Relaxed structures from a DFT study of these cases:
- an N dangling bond (backed by two Si) with added F near the interface of Si4O5N2 on Si(001)
- an N dangling bond (backed by two Si) near the interface of Si4O5N2 on Si(001)

They can include metastable forms and reference structures, such as a clean host or a free molecule. Learned potentials proposed many of the starting structures, and made any amorphous part.

A periodic cell (FH5N22O54Si154), relaxed in r2SCAN:
236
Lattice="11.5491 0 0 0 11.5491 0 -0.5436 -0.5228 28.8671" pbc="T T T"
O 10.911 7.286 0.165
O 3.298 11.324 0.326
O 0.392 11.353 0.298
Si 10.297 11.423 0.5
Si 9.289 3.842 0.57
O 5.108 6.015 0.6
Si 4.941 11.248 0.627
Si 2.172 3.555 0.67
Si 4.557 7.536 0.656
Si 5.168 3.27 0.84
Si 9.473 7.454 1.014
Si 2.259 7.592 1.019
Si 1.84 11.352 1.122
Si 9.557 1.79 1.814
O 5.553 8.066 1.833
Si 5.45 5.229 2.041
Si 1.782 5.529 2.029
Si 9.551 9.586 1.965
Si 5.476 1.446 2.146
Si 1.827 1.823 2.243
Si 9.373 5.516 2.228
Si 5.53 9.658 2.285
Si 1.809 9.426 2.382
Si 7.577 1.719 3.265
Si 11.344 1.855 3.42
Si 7.379 5.6 3.411
Si 11.394 5.559 3.433
Si 7.611 9.649 3.39
Si 3.637 5.557 3.514
Si 11.333 9.457 3.52
Si 3.688 1.717 3.639
Si 3.683 9.562 3.739
Si 7.489 3.648 4.734
Si 7.491 7.605 4.702
Si 7.577 -0.069 4.819
Si 11.347 7.499 4.816
Si 11.355 11.447 4.791
Si 3.69 3.682 4.92
Si 11.37 3.702 4.863
Si 3.69 7.511 4.878
Si 3.634 11.44 5.057
Si 9.398 7.53 6.138
Si 9.469 -0.109 6.197
Si 1.738 3.68 6.241
Si 5.637 3.67 6.217
Si 9.406 3.699 6.165
Si 1.728 7.533 6.19
Si 5.635 7.554 6.185
Si 5.652 11.423 6.223
Si 1.66 11.432 6.259
Si 9.412 5.628 7.542
Si 1.702 9.473 7.539
Si 9.437 9.476 7.513
Si 1.718 1.779 7.616
Si 5.621 1.765 7.594
Si 9.448 1.792 7.573
Si 1.739 5.627 7.58
Si 5.644 5.625 7.553
Si 5.613 9.479 7.553
Si 3.675 1.753 8.922
Si 7.531 1.759 8.946
Si 3.694 5.633 8.916
Si 11.349 5.631 8.927
Si 3.644 9.495 8.872
Si 7.532 9.489 8.913
Si 11.351 9.484 8.906
Si 11.358 1.779 8.961
Si 7.528 5.63 8.951
Si -0.179 -0.162 10.313
Si 3.657 -0.168 10.284
Si 7.52 -0.16 10.322
Si -0.178 3.696 10.295
Si 3.682 3.678 10.261
Si 7.518 3.682 10.278
Si -0.178 7.586 10.275
Si 3.658 7.596 10.254
Si 7.528 7.582 10.282
Si 9.434 3.646 11.619
Si 1.769 3.66 11.635
Si 5.595 3.687 11.63
Si 9.46 7.607 11.631
Si 5.58 7.661 11.611
Si 1.761 -0.17 11.687
Si 5.562 -0.159 11.664
Si 9.453 -0.154 11.684
Si 1.746 7.56 11.655
Si 9.479 5.615 12.844
Si 5.535 5.697 12.849
Si 5.562 1.76 13.018
Si 1.754 5.588 12.962
Si 1.746 1.757 13.059
Si 9.442 1.762 13.057
Si 1.804 9.464 13.079
Si 5.614 9.525 13.112
Si 9.447 9.495 13.076
Si 7.513 5.777 14.044
Si -0.214 5.437 14.249
Si 3.692 5.675 14.31
Si -0.183 1.71 14.441
Si 7.48 1.728 14.382
Si 3.673 1.814 14.438
Si -0.151 9.42 14.397
Si 3.712 9.462 14.529
Si 7.555 9.628 14.516
Si 7.328 3.862 15.288
Si -0.124 7.364 15.524
Si 7.527 7.552 15.591
Si 3.612 3.809 15.75
Si -0.18 -0.238 15.807
Si 3.738 -0.098 15.819
Si -0.263 3.613 15.838
Si 3.732 7.476 15.874
Si 7.624 -0.01 16.058
Si 9.068 3.86 16.75
Si 5.623 4.448 16.803
Si 9.488 7.087 16.77
Si 5.778 6.802 16.949
Si 1.683 6.88 16.929
Si 1.75 0.171 17.029
H 1.73 1.669 17.043
Si 1.703 4.371 17.07
Si 5.584 -0.036 17.315
N 9.29 5.431 17.409
Si 9.687 -0.039 17.473
O 8.306 2.762 17.783
O 1.367 7.846 18.228
O 5.369 10.111 18.207
O 6.043 3.957 18.349
N 5.655 1.346 18.437
N 9.779 7.639 18.406
O 10.254 1.117 18.525
O 6.276 6.981 18.508
O 9.479 10.237 18.46
Si 6.904 2.603 18.613
O 1.984 3.707 18.554
Si 9.704 6.012 18.943
Si 1.853 -0.059 19.365
Si 9.391 8.937 19.418
O 11.134 5.445 19.458
Si 4.432 9.937 19.549
N 3.568 -0.106 19.617
O 3.421 8.663 19.552
Si 1.813 8.37 19.686
Si 4.546 1.319 19.804
Si 7.136 7.069 19.883
Si 10.878 1.312 20.031
N 1.055 1.479 19.952
Si 1.927 3.034 20.034
N 7.801 8.671 20.007
O 7.406 2.326 20.116
N 8.485 5.937 20.115
N 1.195 9.984 20.059
N 3.488 2.523 20.578
O 1.369 7.096 20.676
O 7.559 -0.296 20.799
Si 0.449 5.701 20.816
O 10.377 9.016 20.759
O 5.413 9.702 20.811
O 10.61 -0.018 20.902
O 10.165 2.489 20.888
H 6.147 6.844 20.938
O 1.323 4.291 20.975
Si 7.018 9.751 21.061
Si 7.056 1.191 21.243
Si -0.098 10.184 21.18
N 5.374 1.159 21.357
Si 9.018 5.652 21.718
N 10.755 5.888 22.025
H 2.91 0.521 22.091
Si 3.885 1.615 22.085
O 8.671 4.154 22.173
Si 9.27 2.671 22.255
O 8.023 1.643 22.454
O 8.108 6.701 22.556
O 7.314 9.277 22.598
O 0.537 10.362 22.674
Si 7.23 7.822 23.305
O 5.644 7.426 23.375
O 10.196 2.454 23.555
O 3.935 2.05 23.657
H 1.232 4.716 23.743
Si 10.955 6.169 23.712
F 6.696 4.509 23.988
O 10.792 7.751 24.077
Si 1.007 10.887 24.163
N 0.848 5.461 24.311
O 3.226 8.08 24.343
O 2.514 -0.073 24.373
O 9.632 5.543 24.45
O 0.053 0.55 24.628
Si 4.71 7.513 24.692
Si 3.574 1.04 24.919
Si 10.49 1.674 24.934
N 7.836 7.766 24.911
N 0.876 9.482 25.131
N 7.117 4.938 25.296
Si 8.397 6.125 25.317
Si 10.901 8.76 25.349
O 4.907 0.271 25.427
O 4.61 6.032 25.396
O 9.785 9.921 25.439
Si 2.192 8.497 25.546
O 9.209 0.932 25.596
N 5.377 8.621 25.826
O 11.013 2.784 25.975
Si 1.334 5.545 25.966
Si 7.056 8.844 26.032
N 7.268 10.564 26.025
O 3.018 1.944 26.144
O 1.8 7.072 26.219
Si 8.897 11.03 26.241
Si 5.688 5.161 26.257
O 2.459 4.465 26.404
Si 5.924 -0.076 26.658
O 10.868 7.914 26.723
O 2.955 9.376 26.657
N 5.066 3.677 26.833
N 8.852 6.161 26.948
Si 3.375 3.277 27.03
N -0.011 5.253 27.008
Si 4.449 9.101 27.177
O 6.477 1.302 27.311
Si -0.413 3.613 27.348
Si 10.451 6.51 27.429
O 6.284 6.024 27.499
O 7.448 8.388 27.549
O 9.219 11.025 27.836
N 5.095 10.538 27.886
Si 6.057 2.746 27.952
Si 7.625 6.812 27.97
O 0.691 2.834 28.222
O 4.366 7.881 28.218
O 9.851 3.593 28.294
O 7.401 3.447 28.511
H 1.199 7.311 28.529
N 3.162 2.972 28.744

A periodic cell (FH5N22O54Si154), relaxed in r2SCAN:
236
Lattice="11.5491 0 0 0 11.5491 0 -0.5436 -0.5228 28.8671" pbc="T T T"
O 10.913 7.285 0.162
O 0.395 11.349 0.298
O 3.303 11.322 0.327
Si 10.301 11.414 0.498
Si 2.2 3.557 0.65
Si 9.305 3.84 0.577
O 5.119 6.022 0.597
Si 4.945 11.254 0.629
Si 4.562 7.54 0.652
Si 5.202 3.283 0.825
Si 9.473 7.445 1.008
Si 2.265 7.593 1.018
Si 1.844 11.352 1.121
Si 9.561 1.784 1.812
O 5.561 8.074 1.825
Si 5.463 5.236 2.038
Si 1.791 5.525 2.019
Si 9.553 9.578 1.961
Si 5.485 1.458 2.136
Si 1.837 1.828 2.23
Si 9.376 5.514 2.233
Si 5.535 9.662 2.285
Si 1.814 9.425 2.382
Si 7.583 1.718 3.264
Si 11.353 1.857 3.412
Si 7.384 5.604 3.416
Si 11.403 5.557 3.429
Si 7.615 9.65 3.39
Si 3.643 5.556 3.509
Si 11.336 9.454 3.517
Si 3.695 1.722 3.631
Si 3.688 9.562 3.738
Si 7.493 3.649 4.734
Si 7.495 7.607 4.706
Si 7.581 -0.068 4.819
Si 11.353 7.496 4.814
Si 11.361 11.447 4.785
Si 3.695 3.683 4.917
Si 11.375 3.701 4.86
Si 3.695 7.51 4.875
Si 3.64 11.444 5.05
Si 9.404 7.53 6.137
Si 9.475 -0.107 6.194
Si 1.742 3.68 6.238
Si 5.641 3.67 6.216
Si 9.411 3.699 6.163
Si 1.732 7.532 6.188
Si 5.637 7.554 6.185
Si 5.656 11.424 6.222
Si 1.666 11.432 6.254
Si 9.416 5.627 7.542
Si 1.706 9.473 7.536
Si 9.442 9.477 7.511
Si 1.721 1.778 7.614
Si 5.623 1.765 7.594
Si 9.451 1.792 7.572
Si 1.742 5.626 7.579
Si 5.646 5.624 7.553
Si 5.615 9.48 7.553
Si 3.677 1.752 8.922
Si 7.534 1.759 8.945
Si 3.695 5.632 8.916
Si 11.351 5.63 8.927
Si 3.646 9.495 8.872
Si 7.536 9.488 8.911
Si 11.355 9.484 8.905
Si 11.362 1.778 8.96
Si 7.531 5.629 8.951
Si -0.177 -0.162 10.313
Si 3.658 -0.169 10.285
Si 7.522 -0.161 10.322
Si -0.177 3.695 10.296
Si 3.683 3.676 10.262
Si 7.519 3.681 10.278
Si -0.176 7.586 10.274
Si 3.659 7.595 10.255
Si 7.529 7.582 10.282
Si 9.435 3.644 11.62
Si 1.769 3.658 11.637
Si 5.595 3.685 11.632
Si 9.461 7.606 11.631
Si 5.581 7.66 11.611
Si 1.762 -0.171 11.688
Si 5.563 -0.161 11.664
Si 9.454 -0.156 11.684
Si 1.746 7.559 11.656
Si 9.479 5.614 12.844
Si 5.535 5.696 12.85
Si 5.561 1.758 13.02
Si 1.753 5.587 12.964
Si 1.745 1.755 13.061
Si 9.441 1.76 13.058
Si 1.802 9.462 13.081
Si 5.613 9.523 13.113
Si 9.447 9.494 13.077
Si 7.514 5.775 14.045
Si -0.215 5.437 14.251
Si 3.691 5.673 14.312
Si -0.185 1.708 14.443
Si 7.478 1.724 14.385
Si 3.671 1.811 14.441
Si -0.153 9.419 14.401
Si 3.711 9.459 14.53
Si 7.554 9.625 14.518
Si 7.326 3.858 15.289
Si -0.127 7.363 15.529
Si 7.527 7.548 15.593
Si -0.185 -0.238 15.813
Si 3.733 -0.102 15.822
Si -0.266 3.611 15.839
Si 3.609 3.807 15.751
Si 3.73 7.473 15.877
Si 7.62 -0.015 16.062
Si 9.064 3.857 16.752
Si 5.621 4.444 16.803
Si 9.485 7.083 16.776
Si 1.681 6.878 16.933
Si 1.745 0.17 17.032
H 1.728 1.669 17.046
Si 5.777 6.798 16.95
Si 1.7 4.369 17.071
Si 5.579 -0.043 17.318
N 9.286 5.427 17.412
Si 9.681 -0.041 17.481
O 8.301 2.758 17.784
O 1.364 7.843 18.233
O 5.362 10.107 18.214
N 5.649 1.341 18.437
O 6.039 3.952 18.35
N 9.772 7.631 18.416
O 10.243 1.116 18.535
O 6.277 6.974 18.509
O 9.474 10.231 18.465
Si 6.899 2.598 18.614
O 1.979 3.705 18.556
Si 9.698 6.003 18.948
Si 1.843 -0.06 19.369
Si 9.385 8.932 19.425
O 11.13 5.437 19.46
N 3.559 -0.11 19.621
O 3.413 8.66 19.565
Si 4.425 9.933 19.557
Si 1.804 8.369 19.692
Si 4.54 1.314 19.802
Si 7.134 7.058 19.886
Si 10.865 1.319 20.042
N 1.044 1.48 19.958
Si 1.921 3.032 20.036
N 7.796 8.661 20.015
O 7.401 2.318 20.117
N 8.48 5.919 20.121
N 1.184 9.984 20.063
N 3.483 2.519 20.577
O 1.354 7.094 20.682
O 7.554 -0.305 20.803
Si 0.441 5.695 20.819
O 10.368 9.018 20.767
O 5.409 9.696 20.818
O 10.599 -0.014 20.911
O 10.145 2.496 20.898
H 6.14 6.831 20.936
O 1.322 4.289 20.978
Si 7.014 9.742 21.069
Si 7.049 1.182 21.244
Si -0.107 10.188 21.186
N 5.367 1.151 21.354
Si 9.007 5.637 21.728
N 10.745 5.868 22.03
H 2.901 0.519 22.093
Si 3.879 1.61 22.081
O 8.632 4.151 22.214
Si 9.25 2.67 22.269
O 8.008 1.635 22.459
O 8.104 6.703 22.551
O 7.317 9.269 22.606
O 0.532 10.37 22.678
O 5.613 7.452 23.346
Si 7.208 7.806 23.297
O 10.189 2.444 23.557
O 3.937 2.048 23.651
H 1.263 4.736 23.732
Si 10.957 6.158 23.716
O 10.785 7.743 24.071
Si 1 10.893 24.168
N 0.86 5.463 24.31
O 3.211 8.099 24.338
O 2.508 -0.068 24.379
O 9.648 5.532 24.469
O 0.047 0.553 24.641
Si 4.699 7.543 24.677
Si 3.577 1.041 24.917
Si 10.476 1.672 24.941
N 7.776 7.715 24.919
N 7.069 4.976 25.11
N 0.865 9.486 25.131
Si 8.396 6.107 25.314
Si 10.896 8.752 25.342
O 4.909 0.27 25.424
F 7.67 3.666 25.381
O 4.636 6.062 25.377
O 9.763 9.896 25.428
Si 2.183 8.507 25.549
O 9.201 0.916 25.596
N 5.36 8.641 25.821
O 10.989 2.784 25.983
Si 1.349 5.549 25.965
Si 7.04 8.833 26.04
N 7.265 10.55 26.025
O 3.033 1.956 26.138
Si 5.708 5.166 26.211
O 1.808 7.078 26.22
Si 8.893 11.014 26.24
O 2.493 4.482 26.391
Si 5.926 -0.079 26.654
O 10.871 7.906 26.717
O 2.942 9.391 26.658
N 5.105 3.679 26.802
N 8.865 6.142 26.944
Si 3.406 3.289 27.015
N 0.007 5.252 27.008
Si 4.436 9.113 27.177
O 6.489 1.294 27.307
Si -0.395 3.612 27.351
Si 10.458 6.502 27.426
O 6.271 6.033 27.477
O 7.452 8.372 27.547
O 9.224 11.005 27.832
Si 6.091 2.75 27.93
N 5.093 10.542 27.885
Si 7.626 6.79 27.959
O 0.734 2.83 28.191
O 4.357 7.889 28.213
O 9.903 3.603 28.342
O 7.441 3.446 28.482
H 1.203 7.317 28.529
N 3.196 2.987 28.729

A periodic cell (FH5N22O54Si154), relaxed in HSE06:
236
Lattice="11.5491 0 0 0 11.5491 0 -0.5436 -0.5228 28.8671" pbc="T T T"
O 10.916 7.272 0.161
O 3.297 11.317 0.346
O 0.389 11.35 0.325
Si 10.298 11.413 0.521
Si 9.305 3.827 0.578
O 5.125 6.028 0.618
Si 4.938 11.25 0.636
Si 2.2 3.563 0.662
Si 4.564 7.543 0.677
Si 5.185 3.291 0.832
Si 9.479 7.441 1.003
Si 2.267 7.587 1.044
Si 1.841 11.351 1.138
Si 9.565 1.783 1.831
O 5.559 8.076 1.849
Si 1.797 5.521 2.043
Si 9.557 9.571 1.973
Si 5.479 1.461 2.139
Si 5.459 5.238 2.053
Si 1.842 1.83 2.241
Si 9.38 5.51 2.231
Si 5.533 9.664 2.299
Si 1.813 9.425 2.398
Si 7.581 1.718 3.269
Si 11.357 1.858 3.423
Si 7.39 5.6 3.422
Si 11.402 5.554 3.438
Si 7.618 9.647 3.398
Si 3.646 5.558 3.526
Si 11.335 9.452 3.532
Si 3.698 1.722 3.641
Si 3.688 9.564 3.751
Si 7.495 3.645 4.74
Si 7.498 7.605 4.71
Si 7.583 -0.069 4.824
Si 11.354 7.492 4.822
Si 11.363 11.448 4.793
Si 3.699 3.682 4.928
Si 11.377 3.701 4.87
Si 3.697 7.512 4.886
Si 3.642 11.446 5.061
Si 9.405 7.528 6.143
Si 9.476 -0.106 6.199
Si 1.745 3.68 6.245
Si 5.645 3.669 6.224
Si 9.411 3.697 6.169
Si 1.733 7.531 6.195
Si 5.642 7.553 6.191
Si 5.66 11.424 6.227
Si 1.666 11.433 6.261
Si 9.417 5.626 7.546
Si 1.708 9.473 7.54
Si 9.444 9.477 7.513
Si 1.723 1.778 7.619
Si 5.628 1.763 7.599
Si 9.453 1.791 7.576
Si 1.744 5.626 7.584
Si 5.649 5.625 7.557
Si 5.619 9.48 7.556
Si 3.68 1.751 8.923
Si 7.537 1.757 8.948
Si 3.699 5.632 8.919
Si 11.353 5.631 8.929
Si 3.649 9.495 8.872
Si 7.539 9.489 8.913
Si 11.356 9.485 8.906
Si 11.363 1.778 8.963
Si 7.533 5.629 8.954
Si -0.174 -0.162 10.314
Si 3.66 -0.169 10.285
Si 7.525 -0.161 10.323
Si -0.174 3.696 10.296
Si 3.686 3.676 10.26
Si 7.523 3.681 10.277
Si -0.174 7.587 10.273
Si 3.661 7.597 10.254
Si 7.533 7.583 10.282
Si 9.438 3.645 11.617
Si 1.773 3.66 11.634
Si 5.599 3.683 11.627
Si 9.464 7.609 11.629
Si 5.583 7.662 11.608
Si 1.764 -0.171 11.687
Si 5.566 -0.161 11.663
Si 9.457 -0.155 11.684
Si 1.748 7.562 11.653
Si 9.484 5.616 12.838
Si 5.537 5.695 12.84
Si 5.564 1.758 13.015
Si 1.757 5.589 12.959
Si 1.748 1.758 13.056
Si 9.445 1.763 13.054
Si 1.804 9.463 13.079
Si 5.617 9.523 13.111
Si 9.449 9.495 13.076
Si 7.515 5.776 14.03
Si -0.211 5.441 14.245
Si 3.697 5.672 14.302
Si -0.182 1.713 14.437
Si 7.482 1.725 14.378
Si 3.675 1.812 14.433
Si -0.151 9.422 14.399
Si 3.713 9.458 14.525
Si 7.556 9.627 14.515
Si 7.331 3.863 15.276
Si -0.123 7.364 15.526
Si 7.531 7.543 15.579
Si 3.613 3.809 15.739
Si -0.184 -0.231 15.805
Si 3.732 -0.1 15.812
Si -0.264 3.619 15.829
Si 3.74 7.467 15.864
Si 7.618 -0.011 16.056
Si 9.065 3.861 16.744
Si 5.625 4.445 16.787
Si 9.485 7.076 16.767
Si 5.786 6.796 16.941
Si 1.692 6.873 16.919
Si 1.746 0.189 17.018
H 1.729 1.688 17.011
Si 1.705 4.37 17.057
Si 5.572 -0.035 17.312
N 9.291 5.427 17.412
Si 9.68 -0.036 17.474
O 8.293 2.756 17.761
O 1.392 7.833 18.224
O 5.356 10.119 18.208
O 6.037 3.948 18.33
N 5.641 1.348 18.423
N 9.759 7.636 18.401
O 9.47 10.232 18.445
O 10.239 1.112 18.535
O 1.977 3.71 18.543
O 6.292 6.979 18.496
Si 6.896 2.596 18.596
Si 9.695 6.014 18.945
Si 1.845 -0.049 19.355
Si 9.385 8.94 19.411
O 11.124 5.457 19.463
N 3.558 -0.099 19.609
O 3.42 8.671 19.564
Si 4.426 9.947 19.552
Si 1.815 8.372 19.68
Si 4.536 1.325 19.79
N 1.044 1.488 19.942
Si 7.14 7.072 19.877
Si 10.868 1.315 20.037
Si 1.918 3.041 20.023
N 7.8 8.674 20.011
N 1.193 9.988 20.043
O 7.402 2.31 20.095
N 8.482 5.937 20.122
N 3.477 2.523 20.568
O 1.359 7.104 20.674
O 10.38 9.024 20.741
O 7.552 -0.301 20.822
Si 0.442 5.71 20.815
O 5.411 9.71 20.808
O 10.618 -0.018 20.903
O 10.15 2.478 20.907
H 6.14 6.849 20.925
O 1.32 4.301 20.962
Si 7.013 9.746 21.07
Si 7.044 1.191 21.232
Si -0.092 10.185 21.17
N 5.364 1.167 21.335
Si 9.011 5.649 21.727
N 10.749 5.888 22.029
H 2.905 0.515 22.08
Si 3.877 1.612 22.069
O 8.654 4.156 22.198
Si 9.25 2.669 22.27
O 7.992 1.656 22.449
O 8.091 6.697 22.552
O 7.304 9.259 22.602
O 0.546 10.356 22.663
Si 7.195 7.801 23.296
O 5.602 7.45 23.351
O 3.942 2.039 23.641
O 10.166 2.432 23.571
H 1.268 4.757 23.72
Si 10.952 6.165 23.718
O 10.778 7.743 24.089
Si 1 10.884 24.155
N 0.848 5.46 24.311
O 3.211 8.089 24.348
O 2.5 -0.058 24.37
O 9.638 5.538 24.458
O 0.033 0.533 24.617
Si 4.698 7.538 24.688
Si 3.578 1.04 24.909
Si 10.475 1.654 24.945
N 7.761 7.714 24.918
N 7.073 4.973 25.123
N 0.868 9.48 25.126
F 7.63 3.667 25.296
Si 8.391 6.113 25.309
O 4.898 0.257 25.424
O 4.641 6.061 25.388
Si 10.901 8.748 25.359
O 9.761 9.881 25.468
O 9.211 0.899 25.618
Si 2.181 8.495 25.554
N 5.354 8.638 25.832
O 11.007 2.755 25.991
Si 1.342 5.539 25.963
Si 7.032 8.832 26.045
N 7.259 10.549 26.041
O 3.048 1.961 26.129
Si 5.713 5.167 26.218
O 1.804 7.066 26.22
Si 8.89 11.004 26.267
O 2.486 4.475 26.387
Si 5.91 -0.086 26.659
O 10.894 7.899 26.728
O 2.936 9.37 26.669
N 5.104 3.685 26.814
N 8.871 6.156 26.935
Si 3.406 3.292 27.014
N -0.001 5.237 27.003
Si 4.429 9.104 27.19
O 6.456 1.29 27.314
Si -0.402 3.599 27.351
Si 10.463 6.497 27.426
O 6.283 6.03 27.481
O 7.45 8.371 27.547
Si 6.075 2.745 27.942
N 5.08 10.537 27.892
O 9.214 11.003 27.859
Si 7.635 6.793 27.953
O 0.715 2.838 28.22
O 4.355 7.895 28.241
O 9.88 3.585 28.319
O 7.427 3.418 28.507
H 1.21 7.292 28.552
N 3.187 2.994 28.728
